Relaxed point defects in Zn24Se6S17 (I-4m2)

Each is one defect in a periodic cell, named by the atoms that it adds and removes. Nearby atoms may have rearranged, and its site needn't be the most stable one. Unless it was free, the lattice is the bulk crystal's, which may come from another functional.

One Zn vacancy (S85Se30Zn119), relaxed in r2SCAN:
234
Lattice="-7.7161 3.8581 0 -3.8581 -7.7161 0 -1.929 -1.929 65.3104" pbc="T T T"
Zn -7.654 -4.596 0.983
Zn -3.826 -1.03 0.965
Zn -3.927 -4.679 1.05
Zn -7.715 -0.936 1.16
Se -7.835 1.249 2.219
Se -3.944 -6.703 2.294
Se -3.953 1.081 2.302
Se -3.979 -2.78 2.553
Se -7.848 -2.751 2.687
Zn -5.825 -6.498 3.809
Zn -5.987 1.215 3.773
Zn -1.849 -2.676 3.889
Zn -9.912 -2.594 3.967
Zn -5.918 -2.623 4.111
Se -2.01 -0.692 5.342
Se -9.768 -4.588 5.36
Se -5.878 -4.626 5.426
Se -9.75 -0.67 5.443
Se -5.861 -0.61 5.416
Zn -7.846 -4.504 6.86
Zn -3.958 -4.475 6.922
Zn -7.799 -0.625 6.899
Zn -3.91 -0.605 6.871
Zn -7.818 3.219 6.863
Se -3.936 -6.416 8.373
Se -7.797 -2.558 8.359
Se -3.945 -2.518 8.373
Se -7.806 1.321 8.38
Se -3.938 1.319 8.38
Zn -5.862 -6.326 9.859
Zn -9.721 -2.475 9.854
Zn -5.874 -2.468 9.856
Zn -2.014 -2.469 9.863
Zn -5.871 1.386 9.858
S -9.715 -4.392 11.204
S -5.857 -4.387 11.201
S -9.719 -0.536 11.199
S -5.865 -0.533 11.203
S -2.004 -0.53 11.205
Zn -11.645 -4.338 12.541
Zn -7.785 -4.339 12.541
Zn -3.928 -4.339 12.541
Zn -7.791 -0.48 12.542
Zn -3.932 -0.48 12.541
S -7.78 -6.257 13.884
S -3.922 -6.257 13.884
S -7.78 -2.399 13.884
S -3.922 -2.399 13.884
S -7.781 1.46 13.884
Zn -5.849 -6.204 15.22
Zn -9.707 -2.345 15.221
Zn -5.85 -2.345 15.22
Zn -1.992 -2.345 15.22
Zn -5.85 1.513 15.22
S -9.7 -4.264 16.563
S -5.842 -4.264 16.563
S -9.7 -0.406 16.563
S -5.842 -0.406 16.563
S -1.984 -0.406 16.564
Zn -11.627 -4.21 17.9
Zn -7.769 -4.21 17.899
Zn -3.911 -4.21 17.899
Zn -7.769 -0.352 17.899
Zn -3.912 -0.352 17.9
S -7.762 -6.129 19.243
S -3.904 -6.129 19.243
S -7.762 -2.271 19.242
S -3.904 -2.271 19.243
S -7.762 1.587 19.243
Zn -5.831 -6.075 20.579
Zn -9.689 -2.217 20.579
Zn -5.831 -2.217 20.579
Zn -1.973 -2.217 20.579
Zn -5.831 1.641 20.579
S -9.682 -4.136 21.922
S -5.824 -4.136 21.922
S -9.682 -0.278 21.922
S -5.824 -0.278 21.922
S -1.965 -0.278 21.922
Zn -11.609 -4.082 23.258
Zn -7.751 -4.082 23.258
Zn -3.893 -4.082 23.258
Zn -7.751 -0.224 23.258
Zn -3.893 -0.224 23.258
S -7.744 -6.001 24.601
S -3.885 -6.001 24.601
S -7.744 -2.143 24.601
S -3.885 -2.143 24.601
S -7.744 1.715 24.601
Zn -9.671 -5.947 25.937
Zn -5.813 -5.947 25.937
Zn -9.671 -2.089 25.937
Zn -5.813 -2.089 25.937
Zn -1.955 -2.089 25.937
S -5.805 -7.866 27.28
S -9.664 -4.008 27.28
S -5.805 -4.008 27.28
S -9.664 -0.149 27.28
S -5.805 -0.149 27.28
Zn -11.591 -3.954 28.617
Zn -7.733 -3.954 28.617
Zn -3.875 -3.954 28.617
Zn -7.733 -0.096 28.617
Zn -3.875 -0.096 28.617
S -7.726 -5.872 29.96
S -3.867 -5.872 29.96
S -7.725 -2.014 29.96
S -3.867 -2.014 29.96
S -7.725 1.844 29.96
Zn -9.653 -5.819 31.296
Zn -5.795 -5.819 31.296
Zn -9.653 -1.961 31.296
Zn -5.795 -1.961 31.296
Zn -1.937 -1.961 31.296
S -5.787 -7.737 32.639
S -9.646 -3.879 32.639
S -5.787 -3.879 32.639
S -9.646 -0.021 32.639
S -5.787 -0.021 32.639
Zn -11.573 -3.825 33.975
Zn -7.715 -3.825 33.975
Zn -3.857 -3.825 33.975
Zn -7.715 0.033 33.975
Zn -3.857 0.033 33.975
S -7.708 -5.744 35.318
S -3.849 -5.744 35.318
S -7.708 -1.886 35.318
S -3.849 -1.886 35.318
S -7.708 1.972 35.318
Zn -9.635 -5.69 36.655
Zn -5.777 -5.69 36.655
Zn -9.635 -1.832 36.655
Zn -5.777 -1.832 36.655
Zn -1.919 -1.832 36.655
S -5.769 -7.609 37.998
S -9.628 -3.751 37.998
S -5.769 -3.751 37.998
S -9.628 0.107 37.998
S -5.769 0.108 37.998
Zn -11.555 -3.697 39.334
Zn -7.697 -3.697 39.334
Zn -3.839 -3.697 39.334
Zn -7.697 0.161 39.334
Zn -3.839 0.161 39.334
S -11.548 -5.615 40.677
S -7.689 -5.615 40.677
S -3.831 -5.615 40.677
S -7.689 -1.757 40.677
S -3.831 -1.757 40.677
Zn -9.617 -5.562 42.013
Zn -5.759 -5.562 42.013
Zn -9.617 -1.704 42.013
Zn -5.759 -1.704 42.013
Zn -1.901 -1.704 42.013
S -5.751 -7.48 43.356
S -9.609 -3.622 43.356
S -5.751 -3.622 43.356
S -9.609 0.236 43.356
S -5.751 0.236 43.356
Zn -7.679 -7.427 44.693
Zn -11.537 -3.569 44.693
Zn -7.679 -3.569 44.693
Zn -3.821 -3.569 44.693
Zn -7.679 0.289 44.693
S -11.529 -5.487 46.036
S -7.671 -5.487 46.036
S -3.813 -5.487 46.036
S -7.671 -1.629 46.036
S -3.813 -1.629 46.035
Zn -9.599 -5.434 47.372
Zn -5.741 -5.434 47.372
Zn -9.599 -1.576 47.372
Zn -5.741 -1.576 47.372
Zn -1.883 -1.576 47.372
S -5.733 -7.353 48.715
S -9.591 -3.494 48.715
S -5.733 -3.494 48.715
S -9.591 0.364 48.715
S -5.733 0.364 48.715
Zn -7.661 -7.299 50.051
Zn -11.519 -3.441 50.051
Zn -7.661 -3.44 50.051
Zn -3.802 -3.441 50.051
Zn -7.661 0.418 50.051
S -11.511 -5.359 51.395
S -7.653 -5.359 51.393
S -3.794 -5.36 51.394
S -7.653 -1.5 51.395
S -3.795 -1.502 51.395
Zn -9.58 -5.306 52.73
Zn -5.722 -5.305 52.729
Zn -9.58 -1.447 52.73
Zn -5.722 -1.447 52.731
Zn -1.865 -1.448 52.731
S -9.569 -7.223 54.076
S -5.714 -7.223 54.074
S -9.57 -3.366 54.075
S -5.717 -3.367 54.075
S -9.575 0.491 54.077
Zn -7.638 -7.167 55.417
Zn -11.498 -3.313 55.409
Zn -7.643 -3.32 55.417
Zn -3.79 -3.309 55.414
Zn -7.642 0.539 55.409
Se -11.49 -5.232 56.894
Se -7.629 -5.23 56.92
Se -3.781 -5.228 56.9
Se -7.621 -1.375 56.905
Se -3.778 -1.365 56.908
Zn -5.697 -9.005 58.377
Zn -9.568 -5.176 58.387
Zn -5.694 -5.152 58.407
Zn -9.56 -1.306 58.366
Zn -5.7 -1.295 58.404
Se -9.57 -3.219 59.848
Se -9.613 -7.072 59.914
Se -5.729 -7.083 59.882
Se -5.609 -3.205 59.896
Se -9.506 0.641 59.86
Zn -11.499 -3.148 61.342
Zn -7.601 -3.115 61.265
Zn -7.683 -7.037 61.365
Zn -3.638 -3.12 61.394
Zn -7.668 0.749 61.459
Se -7.619 -5.032 62.765
Se -3.673 -5.073 62.865
Se -11.523 -4.991 62.949
Se -7.624 -1.266 62.875
Se -3.703 -1.19 62.948
Zn -5.673 -2.125 64.042
Zn -5.681 -7.812 64.187
Zn -9.504 -2.248 64.154
Zn -5.683 -5.055 64.283
Zn -9.472 -5.116 64.412
